Relaxed structures from a DFT study of an O vacancy near the interface of Al2O3 on Al0.25Ga0.75N(0001)

They can include metastable forms and reference structures, such as a clean host or a free molecule. Learned potentials proposed many of the starting structures, and made any amorphous part.

A periodic cell (Al142Ga112H8N150O157, charge +1, net moment 1 μB), relaxed in HSE06:
569
Lattice="11.037 11.47 0 -11.92 11.47 0 -0.3357 -0.4538 23.5157" pbc="T T T"
N -8.43 12.356 0.017
N 3.058 12.377 0.003
N -6.346 14.653 0.044
N 2.528 4.002 0.12
N -0.529 4.795 0.127
N -3.637 5.49 0.084
N 0.798 10.096 0.064
N 2.106 15.463 0.104
N -0.961 16.259 0.122
N -4.074 16.964 0.068
N 0.358 21.559 0.065
N 0.36 1.682 0.208
N 4.711 6.299 0.203
N -4.567 8.593 0.196
N 6.923 8.595 0.186
N 3.95 9.346 0.244
N -0.084 13.153 0.207
N -3.197 13.869 0.159
N 8.292 13.869 0.176
N 5.165 14.645 0.178
N 4.264 17.75 0.194
N 1.734 7.087 0.283
N -1.441 7.848 0.336
N -7.535 9.328 0.252
N -2.369 10.922 0.334
N 9.115 10.921 0.329
N -5.389 11.636 0.323
N 6.095 11.636 0.336
N 1.294 18.548 0.28
N -1.877 19.311 0.324
Al -6.75 12.932 0.73
Ga -9.734 13.652 0.728
Ga 1.737 13.65 0.733
Ga -4.575 15.191 0.691
Ga -0.987 3.004 0.769
Ga 1.225 5.259 0.81
Ga -1.902 6.006 0.821
Ga -4.945 6.766 0.788
Al 3.488 7.584 0.843
Ga -8.915 10.626 0.761
Ga 2.563 10.632 0.753
Ga -0.528 11.34 0.814
Al 4.73 12.902 0.787
Ga -1.447 14.473 0.76
Ga 6.961 15.197 0.768
Ga -7.602 15.941 0.767
Ga 3.865 15.953 0.816
Ga 0.786 16.722 0.804
Ga -2.348 17.47 0.811
Ga -5.38 18.235 0.779
Al 3.044 19.045 0.847
Ga -0.963 22.809 0.812
Ga 0.354 8.355 0.858
Ga -2.818 9.095 0.907
Ga 8.669 9.091 0.9
Al -5.821 9.84 0.867
Al 5.668 9.833 0.868
Al -3.642 12.19 0.888
Al 7.848 12.185 0.898
Ga -0.087 19.822 0.855
N -0.962 2.971 2.718
N 4.312 4.495 2.726
N -4.961 6.797 2.741
N 6.521 6.8 2.734
N 3.396 7.567 2.731
N -8.931 10.669 2.721
N 2.548 10.675 2.715
N -6.753 12.866 2.674
N 4.725 12.858 2.704
N -9.768 13.641 2.702
N 1.711 13.641 2.704
N -1.408 14.44 2.71
N -4.526 15.198 2.688
N 6.964 15.198 2.732
N 2.956 19.029 2.733
N 1.237 5.306 2.761
N -1.869 6.016 2.772
N 0.391 8.31 2.796
N -2.759 9.091 2.821
N 8.723 9.09 2.816
N -5.825 9.892 2.751
N 5.658 9.891 2.752
N -0.534 11.372 2.754
N 10.946 11.371 2.754
N -3.683 12.154 2.764
N 7.799 12.153 2.773
N 3.87 15.962 2.753
N 0.8 16.769 2.756
N -2.309 17.483 2.763
N -0.05 19.776 2.794
Ga 2.548 3.978 3.346
Ga 4.75 6.287 3.35
Ga -7.616 9.368 3.35
Ga 3.865 9.37 3.349
Al -5.423 11.655 3.34
Al -8.48 12.402 3.338
Ga -6.286 14.667 3.319
Ga 5.196 14.663 3.343
Ga 0.368 1.696 3.361
Ga -0.528 4.749 3.389
Ga -3.646 5.513 3.379
Al 1.682 7.048 3.375
Ga -1.412 7.81 3.388
Ga -4.532 8.582 3.41
Ga 6.952 8.577 3.408
Ga 0.807 10.118 3.399
Ga -2.32 10.891 3.397
Ga 9.165 10.886 3.399
Al 6.064 11.646 3.356
Al 2.993 12.399 3.353
Ga -0.082 13.168 3.359
Ga -3.191 13.947 3.356
Ga 8.303 13.939 3.378
Ga 2.1 15.445 3.362
Ga -0.973 16.217 3.381
Ga -4.092 16.973 3.357
Ga 4.308 17.761 3.369
Al 1.239 18.514 3.376
Ga -1.853 19.275 3.384
Ga 0.366 21.585 3.399
N -5.401 11.649 5.24
N 0.313 1.721 5.317
N -2.694 2.474 5.329
N 2.543 3.977 5.298
N -0.551 4.708 5.346
N -3.668 5.547 5.325
N -6.686 6.315 5.32
N 4.793 6.317 5.308
N 1.665 7.037 5.274
N -1.444 7.839 5.336
N -7.642 9.386 5.299
N 3.838 9.39 5.299
N -10.654 10.126 5.344
N 0.825 10.129 5.343
N -2.308 10.84 5.347
N 9.173 10.838 5.35
N 6.081 11.648 5.252
N -8.517 12.367 5.254
N 2.96 12.368 5.264
N -0.13 13.192 5.314
N -3.139 13.947 5.313
N -6.278 14.685 5.277
N 5.202 14.684 5.293
N 2.1 15.446 5.307
N -0.993 16.177 5.34
N -4.11 17.015 5.31
N 1.222 18.504 5.274
N -1.885 19.308 5.334
N -4.493 8.562 5.359
N 6.988 8.562 5.357
Ga 2.098 2.193 5.946
Ga -4.062 3.734 5.926
Ga 4.319 4.508 5.889
Ga -1.872 6.028 5.927
Al -4.95 6.809 5.918
Al 6.529 6.806 5.908
Ga -8.053 7.584 5.92
Ga 3.429 7.583 5.915
Ga 0.348 8.328 5.936
Al -2.746 9.086 5.931
Al 8.735 9.085 5.932
Ga -5.85 9.87 5.914
Ga 5.631 9.866 5.918
Al -8.929 10.633 5.924
Al 2.55 10.631 5.928
Ga 7.846 12.147 5.934
Ga -3.637 12.151 5.923
Ga -6.746 12.901 5.899
Ga 4.733 12.897 5.909
Al -1.418 14.428 5.946
Ga -4.508 15.204 5.915
Ga 3.876 15.977 5.9
Ga -2.317 17.496 5.92
Ga -0.095 19.797 5.936
Ga -0.088 -0.081 5.965
Al -0.971 2.958 5.953
Ga 1.225 5.255 5.95
Ga -0.532 11.389 5.962
Ga 1.651 13.662 5.953
Ga 0.778 16.725 5.954
N 4.27 4.498 7.83
N -4.947 6.808 7.803
N 6.533 6.808 7.795
N -2.727 9.099 7.826
N 8.754 9.1 7.828
N -8.912 10.609 7.825
N 2.568 10.609 7.827
N -6.761 12.917 7.85
N 3.828 15.967 7.838
N -0.056 -0.049 7.922
N 2.06 2.229 7.923
N -0.977 2.907 7.862
N -4.041 3.702 7.876
N 1.253 5.229 7.926
N -1.859 6.014 7.866
N -8.048 7.624 7.871
N 3.434 7.625 7.868
N 0.35 8.317 7.884
N -5.895 9.877 7.861
N 5.586 9.877 7.865
N -0.498 11.42 7.919
N -3.637 12.176 7.882
N 7.844 12.177 7.89
N 4.718 12.917 7.858
N 1.616 13.699 7.928
N -1.422 14.376 7.857
N -4.484 15.172 7.867
N 0.809 16.698 7.928
N -2.302 17.483 7.861
N -0.093 19.787 7.885
Ga -6.722 6.3 8.417
Ga 4.759 6.3 8.412
Ga -4.518 8.621 8.437
Ga 6.963 8.618 8.436
Ga -6.294 14.707 8.435
Ga 5.186 14.707 8.443
Al 0.333 1.691 8.542
Al -2.727 2.451 8.462
Al 2.574 3.972 8.477
Ga -0.568 4.721 8.504
Ga -3.636 5.525 8.467
Ga 1.681 7.055 8.505
Ga -1.419 7.797 8.501
Al -7.623 9.38 8.468
Al 3.857 9.38 8.469
Ga -10.668 10.096 8.536
Ga 0.811 10.096 8.534
Ga -2.285 10.887 8.494
Ga 9.197 10.887 8.501
Ga -5.421 11.664 8.498
Ga 6.061 11.663 8.504
Ga -8.523 12.393 8.508
Ga 2.955 12.392 8.512
Al -0.113 13.16 8.541
Al -3.173 13.92 8.454
Al 2.129 15.442 8.48
Ga -1.015 16.189 8.501
Ga -4.079 16.994 8.463
Ga 1.236 18.526 8.507
Ga -1.862 19.264 8.503
N -2.7 2.474 10.345
N -6.712 6.279 10.336
N 4.771 6.281 10.332
N -3.147 13.942 10.337
N 2.653 3.982 10.389
N -3.666 5.539 10.415
N -1.413 7.763 10.448
N -4.541 8.698 10.371
N 6.942 8.699 10.37
N -7.626 9.415 10.366
N 3.854 9.417 10.367
N -2.263 10.882 10.44
N 9.217 10.887 10.448
N -6.318 14.742 10.372
N 5.163 14.743 10.38
N 2.208 15.453 10.392
N -4.108 17.008 10.412
N 0.306 1.685 10.493
N -0.6 4.702 10.474
N 1.696 7.03 10.48
N -10.628 10.047 10.502
N 0.854 10.046 10.499
N -5.461 11.676 10.46
N 6.021 11.679 10.466
N -8.551 12.363 10.478
N 2.927 12.365 10.482
N -0.14 13.152 10.494
N -1.046 16.169 10.472
N 1.25 18.501 10.481
N -1.858 19.231 10.451
Ga -4.072 3.72 10.916
Ga 1.237 5.201 10.888
Ga -4.518 15.188 10.91
Ga 0.789 16.673 10.884
Al -1.017 2.936 11.037
Al 4.383 4.564 10.982
Ga -4.976 6.867 10.952
Ga 6.506 6.867 10.955
Ga -7.985 7.599 10.969
Ga 3.498 7.599 10.968
Ga -2.732 9.107 10.992
Ga 8.75 9.11 10.996
Al -5.885 9.908 10.983
Al 5.598 9.908 10.978
Ga -3.639 12.158 11.046
Ga -6.796 12.986 11.024
Ga 4.683 12.987 11.027
Al -1.468 14.403 11.032
Al 3.939 16.033 10.986
Ga 2.087 2.232 11.062
Ga 0.343 8.257 11.14
Al -8.925 10.604 11.11
Al 2.554 10.605 11.109
Ga 7.843 12.161 11.055
Ga 1.641 13.702 11.059
Ga -0.102 19.729 11.141
Ga -1.937 6.014 11.159
Ga -11.977 11.291 11.18
Ga -0.502 11.283 11.174
Ga -2.383 17.482 11.165
H -3.6 12.181 12.583
H 7.881 12.194 12.595
O 1.157 4.986 12.719
O -4.884 7.337 12.72
O 6.609 7.347 12.72
O -6.144 9.898 12.724
O 5.342 9.899 12.719
O -4.59 14.847 12.745
O -7.186 16.234 12.749
O 0.7 16.466 12.716
O -7.607 7.476 12.774
O 3.882 7.482 12.772
O -2.415 8.95 12.814
O -7.181 13.496 12.843
O 4.298 13.498 12.85
O 6.898 14.843 12.752
O 4.284 16.227 12.756
O -2.844 20.437 12.82
O -1.067 2.979 12.865
O -8.884 10.794 12.909
O 2.595 10.8 12.914
O -1.524 14.452 12.86
O 1.879 2.424 12.988
O -2.47 6.114 12.994
O 0.24 7.872 13.044
O -0.241 10.707 12.977
O 1.435 13.905 12.985
O -2.914 17.587 13.003
O -0.206 19.355 13.047
O -0.679 22.209 12.99
Al -3.328 7.64 13.546
Al -6.233 14.859 13.621
Al 5.254 14.859 13.625
Al 0.062 15.03 13.642
Al -3.754 19.124 13.551
Al -2.711 2.851 13.738
Al 0.521 3.553 13.662
Al -6.158 8.285 13.686
Al 5.332 8.287 13.687
Al -3.174 14.328 13.74
Al 3.997 6.041 13.794
Al 0.843 6.371 13.778
Al -7.311 10.722 13.825
Al 4.18 10.722 13.812
Al 3.544 17.507 13.796
Al 0.385 17.848 13.778
Al -0.91 9.179 13.932
Al -1.339 20.679 13.937
Al -8.591 13.63 13.981
Al 2.884 13.639 13.98
Al 1.127 11.148 14.18
Al -10.339 11.167 14.192
O -0.36 5.369 14.601
O 2.415 6.167 14.646
O -3.26 12.745 14.589
O 8.254 12.756 14.619
O -0.814 16.849 14.606
O 1.958 17.636 14.649
O -4.517 8.554 14.746
O 6.97 8.564 14.748
Al -2.134 5.71 14.767
O -6.39 11.866 14.811
O 5.107 11.868 14.797
O -7.768 14.997 14.847
Al -2.596 17.18 14.788
O -6.378 6.766 14.914
O 5.108 6.782 14.911
O -7.234 9.296 14.862
O 4.254 9.309 14.861
O 3.714 14.995 14.862
O -2.436 3.958 15.044
O -1.873 7.602 14.976
O -8.833 12.167 15.001
O 2.642 12.186 15.015
O -0.051 12.267 15.016
O -2.893 15.425 15.05
O -2.337 19.075 14.989
O 0.436 0.807 15.071
O 0.744 9.655 15.129
O -2.016 10.179 15.1
O 9.482 10.2 15.114
O -5.23 14.385 15.08
O 6.258 14.389 15.086
O 0.306 21.131 15.126
Al -1.8 11.899 15.217
Al 9.726 11.922 15.264
O 0.84 3.357 15.401
Al -4.891 12.557 15.422
Al 6.612 12.558 15.42
O 0.367 14.818 15.379
O -3.937 5.862 15.498
O -4.399 17.321 15.536
Al -3.484 9.536 15.832
Al 8.012 9.543 15.831
Al -4.969 7.229 15.995
Al 6.513 7.242 16.003
Al -3.944 4.152 16.157
Al -4.422 15.608 16.181
Al -0.114 4.747 16.326
Al -7.42 12.22 16.35
Al 4.091 12.21 16.319
Al -0.583 16.208 16.323
Al 2.363 6.342 16.416
O -4.211 11.009 16.395
O 7.273 11.015 16.396
Al 1.902 17.816 16.415
Al -7.457 9.021 16.549
Al 4.027 9.025 16.546
Al 0.011 13.392 16.47
Al 0.545 1.935 16.559
Al -7.566 15.323 16.59
Al 3.938 15.348 16.596
O -8.978 8.096 16.729
O 2.517 8.096 16.72
O -1.673 12.756 16.735
O -1.178 1.293 16.785
O -1.728 5.704 16.829
Al 0.98 9.086 16.767
O -2.179 17.163 16.823
Al 0.542 20.594 16.774
O 0.748 6.145 16.871
Al -1.832 7.48 16.877
O 0.307 17.567 16.904
Al -2.285 18.945 16.904
O -3.493 8.165 16.969
O -5.776 12.799 17.026
O 5.706 12.803 17.018
O -3.939 19.65 16.978
O -8.107 13.732 17.141
O 3.403 13.741 17.147
O -6.173 7.94 17.218
O 5.309 7.952 17.219
O -5.989 15.881 17.235
O 5.516 15.942 17.199
O 3.272 5.11 17.292
O -0.68 8.775 17.304
O -7.538 10.653 17.291
O 3.933 10.667 17.288
O 2.831 16.585 17.292
O -1.116 20.242 17.303
O -0.652 14.855 17.542
O -0.213 3.42 17.553
O -2.994 3.725 17.675
O -3.432 15.171 17.667
Al -4.769 11.746 17.918
Al 6.722 11.758 17.917
O 0.974 12.672 17.882
Al -2.333 13.838 17.948
Al -1.875 2.398 17.955
O -10.424 12.803 18.007
O -9.919 9.808 18.366
O 1.558 9.771 18.365
Al 2.406 13.509 18.52
Al -2.372 5.268 18.557
O -3.446 12.563 18.65
Al -2.855 16.721 18.553
O 8.032 12.586 18.651
Al -8.659 13.707 18.819
O -1.745 7.143 18.882
Al -6.42 7.592 18.941
Al 5.064 7.59 18.941
O -2.207 18.587 18.863
Al -1.245 9.146 18.992
Al 5.539 16.086 19.013
Al -1.653 20.68 18.977
O -5.598 10.707 19.083
O 5.882 10.719 19.076
Al 1.02 11.293 19.125
Al -10.409 11.389 19.105
Al -6.037 16.018 19.055
O 2.1 3.593 19.221
Al 2.929 5.216 19.245
O -2.827 10.005 19.221
O 8.669 10.029 19.216
Al -7.416 10.567 19.206
Al 4.057 10.579 19.191
O -0.674 10.877 19.204
O 1.658 14.993 19.164
Al 2.478 16.682 19.202
O -1.085 22.394 19.188
Al 0.273 3.365 19.336
O 4.647 5.927 19.304
O -7.751 8.725 19.259
O 3.736 8.737 19.26
Al -0.217 14.855 19.34
O 4.225 17.382 19.306
O 1.683 6.558 19.368
O 2.856 12.012 19.43
O 1.239 18.02 19.356
O -0.938 2.072 19.484
O -0.828 4.854 19.496
Al 1.944 8.352 19.536
O -8.533 11.996 19.471
O -1.357 13.503 19.464
O -7.143 14.671 19.536
O -1.291 16.316 19.482
Al 1.491 19.832 19.524
O -3.908 5.179 19.598
Al -2.104 11.836 19.569
Al 9.394 11.868 19.562
O -4.396 16.587 19.578
Al -0.178 6.573 19.713
Al -4.402 9.614 19.742
Al 7.091 9.621 19.727
Al -0.637 18.045 19.684
O -5.004 8.019 19.82
O 6.485 8.027 19.808
O -0.332 19.892 19.949
O 0.118 8.425 19.978
O -10.344 11.121 21.021
O 1.132 11.135 21.028
O 3.962 10.559 21.149
O 2.61 16.487 21.116
O 0.539 3.528 21.222
O 3.042 5.039 21.176
O -7.511 10.521 21.185
O -5.21 13.487 21.226
O 0.128 15.011 21.199
O -9.443 8.578 21.344
O 2.05 8.603 21.348
O -2.647 11.993 21.294
O 8.841 11.998 21.294
O 6.26 13.45 21.277
O -8.522 13.671 21.429
O 3.126 13.73 21.411
Al -6.704 14.332 21.424
O 5.33 16.078 21.448
O -6.133 16.156 21.425
O -2.553 3.76 21.486
Al -3.887 5.042 21.537
O -0.682 6.28 21.469
O -4.269 9.679 21.511
O 7.219 9.685 21.498
Al -8.745 11.843 21.55
Al 2.753 11.877 21.532
O -2.977 15.234 21.478
Al -4.334 16.512 21.516
O -1.113 17.748 21.451
O -3.483 6.841 21.632
O -6.671 7.542 21.602
O 4.815 7.57 21.597
O -1.478 9.19 21.625
Al 0.464 9.513 21.636
O -3.91 18.313 21.605
O -1.906 20.662 21.62
Al 0.026 20.987 21.631
Al -0.891 4.46 21.729
Al 1.835 15.018 21.736
Al -1.323 15.933 21.734
Al 2.235 3.556 21.751
Al -4.872 7.994 21.77
Al 6.619 7.995 21.755
Al -3.598 13.51 21.782
Al 7.9 13.502 21.796
Al 4.871 14.291 21.8
Al 4.015 17.267 21.835
Al 4.463 5.82 21.851
Al -7.823 8.916 21.902
Al 3.672 8.943 21.891
Al -1.867 7.455 22.027
Al -2.749 10.39 22.032
Al 8.739 10.391 22.025
Al -2.298 18.924 22.013
H 0.017 1.209 22.704
H -0.429 12.673 22.703
H 1.367 6.654 22.78
H -5.695 11.16 22.815
H 5.789 11.17 22.828
H 0.923 18.125 22.777
